Relaxed point defects in Mg2Si5N8 (P21)

Each is one defect in a periodic cell, named by the atoms that it adds and removes. Nearby atoms may have rearranged, and its site needn't be the most stable one. Unless it was free, the lattice is the bulk crystal's, which may come from another functional.

Si in place of one N atom (Mg16N63Si41, charge +4, atomic moments summing to 0.5 μB), loosely relaxed in r2SCAN:
120
Lattice="-6.5922 -9.3127 -0.1521 6.5922 -9.3127 0.1521 -6.5315 0 11.0611" pbc="T T T"
Si -2.431 -12.312 -0.055
Si -4.276 -7.691 -0.091
N -3.279 -13.821 -0.02
N -3.145 -4.456 0.02
N -0.507 -3.323 0
N 0.65 -17.3 0.059
N 0.629 -8.016 0.055
Si 2.308 -7.71 0.074
N -1.14 -15.512 0.833
Mg -0.034 -10.836 1.024
N -0.981 -6.138 1.013
Mg 0.191 -1.485 0.998
Si -2.694 -14.9 1.213
Si -2.554 -5.677 1.221
N -3.799 -6.815 1.33
Si -0.409 -17.006 1.377
Mg -0.08 -13.796 1.422
N -2.833 -11.431 1.383
Si 2.435 -12.919 1.48
N 3.757 -11.539 1.485
Si -2.819 -9.689 1.461
Si -0.337 -7.735 1.451
N 2.763 -6.855 1.493
Si 3.799 -9.68 1.587
N -1.218 -9.189 1.828
Mg 0.329 -4.552 1.759
N 5.424 -9.258 1.905
N -2.949 -4.481 2.591
N -2.656 -13.957 2.719
Si -2.188 -12.273 2.734
N -0.443 -12.199 2.722
N -3.983 -9.233 2.744
Si -4.506 -7.548 2.719
N -6.21 -7.342 2.743
N -0.395 -2.823 2.715
Si -2.043 -2.873 2.786
N 2.694 -9.296 2.886
Si 2.17 -7.603 2.907
N 0.478 -7.444 2.938
N -5.349 -13.853 3.718
Mg -6.651 -9.231 3.704
Si -3.755 -14.388 4.039
Mg -0.179 -9.094 3.957
N -3.744 -16.12 4.126
Si -6.161 -12.366 4.095
N -2.736 -11.471 4.141
N -3.883 -6.725 4.113
Si -3.75 -5.045 4.114
N -2.787 -2.183 4.134
Si 0.258 -12.134 4.244
Si -3.925 -10.213 4.24
Si 2.68 -10.19 4.397
N -5.488 -10.829 4.547
Mg -6.931 -6.398 4.494
Mg 0.097 -6.204 4.635
N 1.068 -10.737 4.714
N -7.209 -12.627 5.432
N -3.339 -18.489 5.518
Si -4.214 -16.999 5.543
Si -2.291 -12.362 5.546
N -3.369 -9.145 5.499
N -5.958 -7.99 5.483
Si -4.287 -7.68 5.538
N -3.126 -13.854 5.567
N -0.58 -12.715 5.565
N -3.109 -4.523 5.568
Si -2.274 -3 5.579
N 0.707 -7.979 5.661
N -7.634 -6.182 6.448
Mg -6.528 -10.855 6.501
N -1.016 -6.17 6.52
Mg 0.072 -10.847 6.719
Si -2.613 -14.885 6.878
N -2.69 -11.435 6.933
Si -9.338 -9.71 6.914
Si -6.933 -7.729 6.903
N -3.782 -6.821 6.94
Si -2.58 -5.599 6.877
N -3.774 -16.129 6.955
Si -2.733 -9.694 7.034
Si -0.311 -7.695 7.022
N -2.766 -2.136 6.966
Mg -6.475 -13.865 7.22
N -7.739 -9.219 7.256
Mg -6.373 -4.625 7.273
N -1.135 -9.188 7.369
Si -8.704 -12.248 8.198
N -6.996 -12.094 8.177
N -10.467 -9.248 8.187
Si -2.079 -12.243 8.317
N -0.385 -12.138 8.308
N -3.863 -9.293 8.338
Si -4.384 -7.608 8.348
Si -4.392 -16.888 8.352
N -6.091 -16.736 8.369
N -2.664 -13.902 8.362
N -6.078 -7.465 8.368
N -2.594 -4.638 8.351
Mg -6.674 -9.226 9.317
N -5.331 -4.554 9.267
N -5.391 -13.849 9.472
Mg -0.088 -9.193 9.457
Si -3.789 -14.356 9.62
N -9.389 -11.495 9.569
N -10.332 -6.763 9.592
Si -3.742 -5.07 9.63
Si -6.093 -3.034 9.622
Si -6.213 -12.334 9.689
N -2.664 -11.471 9.74
Si -10.491 -10.199 9.662
N -3.766 -6.804 9.738
Si -3.881 -10.238 9.828
Mg -6.591 -15.569 10.019
Mg -6.462 -6.25 10.037
N -5.477 -1.474 10.103
N -5.439 -10.851 10.182
N -7.293 -12.542 11.011
N -9.935 -9.175 10.969
Si -2.047 -12.307 11.075
N -3.342 -9.201 11.12

Si in place of one Mg atom (Mg15N64Si41, charge +2), loosely relaxed in r2SCAN:
120
Lattice="-6.5922 -9.3127 -0.1521 6.5922 -9.3127 0.1521 -6.5315 0 11.0611" pbc="T T T"
Si -4.259 -7.684 -0.068
N -3.159 -4.528 -0.073
N -3.225 -13.828 -0.04
N 0.66 -17.261 0.137
Si 2.303 -7.68 0.054
N -1.096 -15.465 0.906
Mg -0.018 -10.884 1.025
N -1.072 -6.133 0.984
Mg 0.001 -1.529 0.971
Si -2.684 -14.887 1.228
Si -2.66 -5.553 1.243
Si -0.405 -16.951 1.442
N -2.717 -11.449 1.356
Si -2.777 -9.717 1.435
Si -0.373 -7.687 1.412
N -3.831 -6.808 1.351
Mg 0.023 -13.84 1.516
N 3.825 -11.423 1.479
N 2.786 -6.859 1.485
Si 3.782 -9.694 1.591
Mg 0.157 -4.51 1.741
N -1.181 -9.2 1.782
N 5.391 -9.148 1.944
N -2.691 -13.944 2.712
Si -2.13 -12.289 2.74
N -0.395 -12.265 2.748
N -3.958 -9.276 2.715
N -2.805 -4.558 2.714
Si -2.17 -2.914 2.722
N -0.466 -2.745 2.712
Si -4.396 -7.592 2.75
N 2.645 -9.304 2.896
Si 2.15 -7.609 2.886
N 0.459 -7.457 2.905
N -6.183 -7.341 2.921
Mg -6.816 -9.418 3.52
N -5.407 -13.846 3.641
Mg -0.079 -9.234 3.838
Si -3.817 -14.372 3.986
Si -6.209 -12.358 4.042
N -3.822 -16.104 4.116
N -2.779 -11.483 4.11
N -3.635 -6.821 4.089
Si -3.726 -5.096 4.102
N -5.495 -4.822 4.132
N -2.757 -2.185 4.144
Si -3.953 -10.232 4.21
Si 0.317 -12.466 4.313
Si 2.643 -10.275 4.387
N -5.535 -10.791 4.519
Si -6.383 -6.352 4.511
Mg 0.066 -6.239 4.596
N 1.086 -10.938 4.7
N -7.173 -12.64 5.429
N -5.757 -7.698 5.447
Si -4.224 -17.036 5.512
N -3.251 -13.814 5.534
N -3.383 -9.219 5.514
Si -4.04 -7.664 5.522
Si -2.38 -12.318 5.56
N 3.22 -9.216 5.638
N -3.073 -4.548 5.586
Si -2.25 -3.034 5.554
N -0.719 -12.613 5.653
N 0.695 -8.049 5.652
N -7.584 -6.186 6.009
Mg -6.526 -10.908 6.47
Mg 0.018 -10.823 6.614
N -0.922 -6.146 6.562
Si -2.597 -14.879 6.717
Si -6.881 -7.669 6.787
N -3.68 -16.189 6.922
Si -9.294 -9.713 6.852
Si -2.499 -5.566 6.885
N -2.821 -11.444 6.977
N -7.657 -9.173 7.05
Si -0.296 -7.718 7.025
N -3.614 -6.867 6.959
N -2.69 -2.13 6.952
Si -2.79 -9.712 7.077
Mg -6.346 -13.831 7.195
Mg -6.42 -4.477 7.207
N -1.192 -9.177 7.387
Si -8.662 -12.241 8.192
N -6.964 -12.084 8.162
N -10.355 -9.273 8.188
Si -4.324 -16.93 8.336
N -2.499 -13.991 8.266
Si -2.092 -12.243 8.318
N -0.401 -12.023 8.319
Si -4.383 -7.551 8.329
N -6.103 -7.33 8.272
N -6.029 -16.826 8.363
N -3.947 -9.262 8.352
N -2.578 -4.613 8.358
N -5.292 -13.841 9.277
Mg -6.594 -9.163 9.302
N -5.341 -4.497 9.263
Mg -0.099 -9.266 9.403
Si -3.691 -14.381 9.597
N -9.318 -11.494 9.586
N -10.325 -6.798 9.579
Si -3.748 -5.029 9.62
Si -6.154 -3.003 9.648
Si -6.144 -12.351 9.651
N -2.761 -11.51 9.717
Si -10.455 -10.219 9.674
N -3.779 -6.764 9.721
Si -3.913 -10.235 9.846
Mg -6.498 -15.564 10.003
Mg -6.559 -6.149 10.053
N -5.456 -1.469 10.128
N -5.486 -10.815 10.171
N -7.184 -12.651 11.001
Si -8.862 -12.351 10.996
N -9.924 -9.176 10.972
N -7.165 -3.296 11.017
Si -2.255 -12.336 11.139
N -3.353 -9.174 11.11
N -5.916 -7.935 11.062

Si in place of one Mg atom (Mg15N64Si41, charge +1, atomic moments summing to 0.5 μB), loosely relaxed in r2SCAN:
120
Lattice="-6.5922 -9.3127 -0.1521 6.5922 -9.3127 0.1521 -6.5315 0 11.0611" pbc="T T T"
Si -4.242 -7.698 -0.091
N -3.178 -4.523 -0.054
N -3.201 -13.842 -0.043
N 0.671 -17.278 0.078
Si 2.334 -7.68 0.057
N -1.07 -15.48 0.923
N -1.038 -6.137 0.947
Mg 0.001 -10.889 1.03
Mg 0.003 -1.559 1.007
Si -2.658 -14.891 1.236
Si -2.627 -5.563 1.226
N -3.752 -6.85 1.32
Si -0.351 -16.981 1.417
N -2.739 -11.452 1.353
Si -2.757 -9.724 1.422
Si -0.349 -7.693 1.392
N 3.838 -11.425 1.489
N 2.802 -6.852 1.487
Mg 0.027 -13.853 1.611
Si 3.809 -9.694 1.605
N -1.156 -9.206 1.746
Mg 0.175 -4.542 1.744
N -1.174 -18.47 1.812
N -2.694 -13.929 2.708
Si -2.144 -12.274 2.743
N -0.416 -12.205 2.743
N -3.891 -9.291 2.72
Si -4.322 -7.612 2.723
N -2.758 -4.584 2.707
Si -2.152 -2.933 2.722
N -0.455 -2.803 2.7
N -6.054 -7.388 2.792
N 2.665 -9.294 2.898
Si 2.163 -7.601 2.886
N 0.468 -7.454 2.894
Mg -6.768 -9.257 3.617
N -5.385 -13.848 3.677
Mg -0.059 -9.235 3.832
Si -3.789 -14.372 4.014
Si -6.212 -12.363 4.04
N -5.466 -4.772 3.985
N -3.817 -16.103 4.118
N -2.795 -11.49 4.127
N -3.624 -6.826 4.086
Si -3.732 -5.1 4.069
N -2.75 -2.189 4.136
Si -3.964 -10.236 4.211
Si 0.335 -12.441 4.282
Si -6.512 -6.314 4.294
Si 2.661 -10.265 4.385
N -5.558 -10.783 4.494
Mg 0.066 -6.235 4.592
N 1.102 -10.914 4.687
N -7.182 -12.643 5.432
N -5.882 -7.639 5.372
Si -4.231 -17.022 5.515
N -3.486 -9.21 5.538
Si -4.148 -7.643 5.499
N -3.216 -13.829 5.562
N -0.691 -12.591 5.628
Si -2.359 -12.333 5.565
N 3.221 -9.202 5.641
N 0.688 -8.039 5.636
N -3.103 -4.542 5.572
Si -2.26 -3.036 5.55
N -7.617 -6.093 6.369
Mg -6.553 -10.898 6.46
N -0.953 -6.155 6.545
Mg 0.011 -10.836 6.614
Si -2.627 -14.867 6.825
Si -6.914 -7.608 6.826
N -3.746 -16.166 6.929
Si -9.295 -9.7 6.856
N -3.674 -6.858 6.939
Si -2.532 -5.575 6.859
N -2.691 -2.122 6.948
N -2.81 -11.442 6.972
Si -0.314 -7.721 7.005
Si -2.802 -9.711 7.061
N -7.666 -9.156 7.058
Mg -6.383 -13.842 7.209
Mg -6.443 -4.494 7.169
N -1.197 -9.186 7.339
Si -8.669 -12.243 8.186
N -6.969 -12.072 8.174
N -10.381 -9.274 8.184
Si -4.361 -16.927 8.334
N -2.625 -13.928 8.325
Si -2.118 -12.238 8.336
N -0.418 -12.062 8.317
Si -4.362 -7.575 8.336
N -6.063 -7.414 8.304
N -2.58 -4.617 8.339
N -6.067 -16.823 8.355
N -3.905 -9.271 8.372
N -5.349 -13.861 9.317
Mg -6.577 -9.195 9.287
N -5.333 -4.516 9.277
Mg -0.091 -9.246 9.444
Si -3.74 -14.37 9.627
N -9.329 -11.509 9.582
N -10.338 -6.794 9.566
Si -3.735 -5.038 9.618
Si -6.164 -3.026 9.646
Si -6.158 -12.353 9.671
N -2.74 -11.488 9.741
Si -10.467 -10.232 9.667
N -3.74 -6.774 9.718
Si -3.895 -10.23 9.861
Mg -6.519 -15.561 10.017
Mg -6.526 -6.182 10.03
N -5.467 -1.487 10.125
N -5.468 -10.824 10.179
N -7.187 -12.639 11.028
Si -8.863 -12.354 11
N -9.919 -9.195 10.957
N -7.168 -3.312 11.02
Si -2.252 -12.34 11.148
N -3.324 -9.172 11.123
N -5.877 -7.95 11.064
